Relaxed structures: P63/mmc NiSb(10-10) on P63/mmc Nb2AlC(0001)

5 cells of NiSb(10-10) on 12 of Nb2AlC(0001), with [2-42-3] along [11-20]; the film is strained by +3.8% and −3.9% in the plane and +0.3% along its normal. The learned potential PET-MAD placed the film on the substrate, for up to three pairs of terminations. DFT then relaxed up to 6 Å on each side of the interface, with the rest of the substrate held and the rest of the film rigid, and the same atoms of each slab alone.

The interface (24 Al, 24 C, 48 Nb, 40 Ni and 40 Sb atoms), relaxed in r2SCAN+rVV10:
176
Lattice="-9.2898 0 0 3.0966 -10.7269 0 0 0 40.32" pbc="T T F"
Al -6.189 -8.941 7.207
Al -3.092 -8.941 7.207
Al 0.005 -8.941 7.207
Al -4.64 -6.26 7.207
Al -1.544 -6.26 7.207
Al 1.553 -6.26 7.207
Al -6.189 -3.578 7.207
Al -3.092 -3.578 7.207
Al 0.005 -3.578 7.207
Al -7.737 -0.896 7.207
Al -4.64 -0.896 7.207
Al -1.544 -0.896 7.207
Nb -4.646 -9.835 9.422
Nb -1.55 -9.835 9.422
Nb 1.547 -9.835 9.422
Nb -6.194 -7.153 9.422
Nb -3.098 -7.153 9.422
Nb -0.001 -7.153 9.422
Nb -7.743 -4.472 9.422
Nb -4.646 -4.472 9.422
Nb -1.55 -4.472 9.422
Nb -6.194 -1.79 9.422
Nb -3.098 -1.79 9.422
Nb -0.001 -1.79 9.422
C -4.646 -8.045 10.659
C -1.549 -8.045 10.659
C 1.547 -8.045 10.659
C -6.194 -5.363 10.659
C -3.098 -5.363 10.659
C -0.001 -5.363 10.659
C -7.742 -2.682 10.659
C -4.646 -2.682 10.659
C -1.549 -2.682 10.659
C -6.194 0 10.659
C -3.097 0 10.659
C -0.001 0 10.659
Nb -6.193 -8.939 11.912
Nb -3.097 -8.939 11.912
Nb 0 -8.939 11.912
Nb -4.645 -6.257 11.912
Nb -1.548 -6.257 11.912
Nb 1.548 -6.257 11.912
Nb -6.193 -3.576 11.912
Nb -3.097 -3.576 11.912
Nb 0 -3.576 11.912
Nb -7.742 -0.894 11.912
Nb -4.645 -0.894 11.912
Nb -1.548 -0.894 11.912
Al -4.645 -9.833 14.142
Al -1.548 -9.833 14.142
Al 1.548 -9.833 14.142
Al -6.193 -7.151 14.142
Al -3.097 -7.151 14.142
Al 0 -7.151 14.142
Al -7.741 -4.47 14.142
Al -4.645 -4.47 14.142
Al -1.548 -4.47 14.142
Al -6.193 -1.788 14.142
Al -3.097 -1.788 14.142
Al 0 -1.788 14.142
Nb -6.189 -8.926 16.411
Nb -3.092 -8.917 16.397
Nb 0.01 -8.921 16.4
Nb -4.628 -6.275 16.412
Nb -1.552 -6.252 16.402
Nb 1.557 -6.257 16.385
Nb -6.191 -3.568 16.361
Nb -3.089 -3.578 16.378
Nb -0.003 -3.571 16.383
Nb -7.735 -0.891 16.382
Nb -4.647 -0.889 16.371
Nb -1.558 -0.878 16.38
C 0.015 -10.711 17.634
C -1.541 -8.023 17.649
C 1.565 -8.037 17.644
C -6.195 -5.391 17.622
C -4.652 -2.674 17.596
C -1.556 -2.661 17.611
C -7.714 -2.648 17.606
C -6.194 -0.021 17.618
C -0.037 -0.012 17.618
C -4.629 -8.05 17.693
C -3.092 -5.389 17.677
C 0.007 -5.353 17.655
Nb -4.679 -9.887 18.791
Nb -1.555 -9.848 18.802
Nb -4.667 -4.487 18.793
Nb -7.716 -4.406 18.798
Nb -3.112 -1.774 18.84
Nb 0.014 -1.807 18.834
Nb 1.56 -9.805 18.926
Nb -6.19 -7.168 18.93
Nb 0.055 -7.171 18.885
Nb -1.537 -4.437 18.852
Nb -6.162 -1.808 18.927
Nb -3.069 -7.173 18.976
Ni 0.12 -3.881 20.835
Ni -0.975 -8.492 20.913
Ni -4.945 -5.745 21.023
Ni -7.933 -1.459 20.978
Sb -3.278 -9.649 21.099
Ni 1.504 -8.364 21.122
Sb -1.416 -6.04 21.145
Sb -4.263 -3.026 21.113
Sb -1.492 -0.947 21.148
Ni -4.19 -0.361 21.124
Ni -5.877 -9.941 21.217
Sb -7.507 -5.865 21.183
Ni -6.655 -3.483 21.629
Ni -3.474 -7.388 22.027
Ni -1.982 -3.244 22.1
Sb -5.879 -7.759 22.854
Sb 0.129 -9.537 22.992
Sb -5.942 -1.192 23.011
Sb 0.352 -3.097 23.18
Sb -3.143 -5.246 23.277
Sb -5.912 -10.686 23.967
Sb 0.198 -6.342 24.14
Sb -6.023 -4.269 24.092
Sb -2.852 -8.495 24.214
Sb -2.795 -2.118 24.247
Ni -3.638 -10.683 25.225
Ni 1.048 -10.619 25.191
Ni -6.728 -6.431 25.236
Ni -5.197 -8.556 25.324
Ni -0.546 -8.515 25.288
Ni -2.091 -6.349 25.349
Ni 1.001 -4.261 25.341
Ni -5.181 -2.119 25.273
Ni -3.703 -4.198 25.426
Ni -0.503 -2.023 25.353
Sb -1.319 -10.661 26.456
Sb 1.778 -8.516 26.456
Sb -4.415 -6.37 26.456
Sb -1.319 -4.225 26.456
Sb -7.512 -2.08 26.456
Sb -4.415 -9.589 27.538
Sb -1.319 -7.444 27.538
Sb -7.512 -5.299 27.538
Sb -4.415 -3.153 27.538
Sb -1.319 -1.008 27.538
Ni -2.1 -9.58 28.688
Ni 2.559 -9.598 28.688
Ni -3.635 -7.452 28.688
Ni 0.996 -7.435 28.688
Ni -5.197 -5.29 28.688
Ni -0.538 -5.307 28.688
Ni -6.731 -3.162 28.688
Ni -2.1 -3.144 28.688
Ni -8.294 -0.999 28.688
Ni -3.635 -1.016 28.688
Sb 0.23 -9.59 29.783
Sb -5.964 -7.444 29.783
Sb -2.867 -5.299 29.783
Sb 0.229 -3.154 29.783
Sb -5.964 -1.008 29.783
Sb -5.966 -10.665 31.009
Sb -2.87 -8.52 31.009
Sb 0.227 -6.375 31.009
Sb -5.966 -4.229 31.009
Sb -2.87 -2.084 31.009
Ni -3.623 -10.712 31.959
Ni 0.981 -10.619 31.958
Ni -0.526 -8.567 31.959
Ni -5.212 -8.474 31.958
Ni -6.719 -6.422 31.959
Ni -2.116 -6.328 31.958
Ni -3.623 -4.276 31.959
Ni 0.981 -4.183 31.958
Ni -0.526 -2.131 31.959
Ni -5.212 -2.038 31.958
Sb -1.318 -10.666 33.184
Sb 1.778 -8.52 33.184
Sb -4.415 -6.375 33.184
Sb -1.318 -4.229 33.184
Sb -7.512 -2.084 33.184

The strained slab of P63/mmc NiSb(10-10) alone (40 Ni and 40 Sb atoms), relaxed in r2SCAN+rVV10:
80
Lattice="-9.2898 0 0 3.0966 -10.7269 0 0 0 25.6" pbc="T T F"
Sb -4.378 -9.595 6.637
Sb -1.263 -7.464 6.639
Sb -7.432 -5.349 6.627
Sb -4.418 -3.12 6.627
Sb -1.316 -0.978 6.638
Ni -2.085 -9.559 7.85
Ni 2.611 -9.618 7.848
Ni -3.566 -7.497 7.845
Ni -0.455 -5.357 7.844
Ni -5.143 -5.237 7.848
Ni -6.714 -3.224 7.846
Ni -2.105 -3.099 7.841
Ni -8.3 -0.959 7.844
Ni 1.03 -7.42 7.85
Ni -3.606 -1.049 7.852
Sb 0.263 -9.597 8.801
Sb -5.913 -7.43 8.791
Sb -2.803 -5.308 8.789
Sb 0.238 -3.148 8.793
Sb -5.952 -1.023 8.788
Sb -5.934 -10.658 10.019
Sb -2.831 -8.521 10.02
Sb 0.272 -6.378 10.019
Sb -5.929 -4.227 10.016
Sb -2.838 -2.082 10.019
Ni -3.606 -10.674 11.115
Ni 1.032 -10.656 11.119
Ni -5.157 -8.507 11.12
Ni -0.506 -8.527 11.12
Ni -6.697 -6.38 11.117
Ni -2.061 -6.363 11.114
Ni -3.601 -4.238 11.114
Ni 1.032 -4.217 11.112
Ni -5.162 -2.072 11.117
Ni -0.507 -2.091 11.113
Sb -1.285 -10.663 12.261
Sb 1.812 -8.518 12.261
Sb -4.381 -6.372 12.261
Sb -1.285 -4.227 12.261
Sb -7.478 -2.082 12.261
Sb -4.381 -9.591 13.342
Sb -1.285 -7.446 13.342
Sb -7.478 -5.301 13.342
Sb -4.381 -3.155 13.342
Sb -1.285 -1.01 13.342
Ni -2.067 -9.582 14.492
Ni 2.593 -9.6 14.493
Ni -3.601 -7.454 14.493
Ni 1.03 -7.437 14.492
Ni -5.163 -5.292 14.492
Ni -0.504 -5.309 14.493
Ni -6.697 -3.164 14.493
Ni -2.067 -3.146 14.492
Ni -8.26 -1.001 14.492
Ni -3.601 -1.018 14.493
Sb 0.263 -9.592 15.588
Sb -5.93 -7.446 15.588
Sb -2.833 -5.301 15.588
Sb 0.263 -3.156 15.588
Sb -5.93 -1.01 15.588
Sb -5.932 -10.668 16.813
Sb -2.836 -8.522 16.813
Sb 0.261 -6.377 16.813
Sb -5.932 -4.231 16.813
Sb -2.836 -2.086 16.813
Ni -3.589 -10.714 17.763
Ni 1.015 -10.621 17.762
Ni -0.492 -8.569 17.763
Ni -5.178 -8.476 17.762
Ni -6.685 -6.424 17.763
Ni -2.082 -6.33 17.762
Ni -3.589 -4.278 17.763
Ni 1.015 -4.185 17.762
Ni -0.492 -2.133 17.763
Ni -5.178 -2.039 17.762
Sb -1.284 -10.668 18.988
Sb 1.812 -8.522 18.988
Sb -4.381 -6.377 18.988
Sb -1.284 -4.231 18.988
Sb -7.478 -2.086 18.988
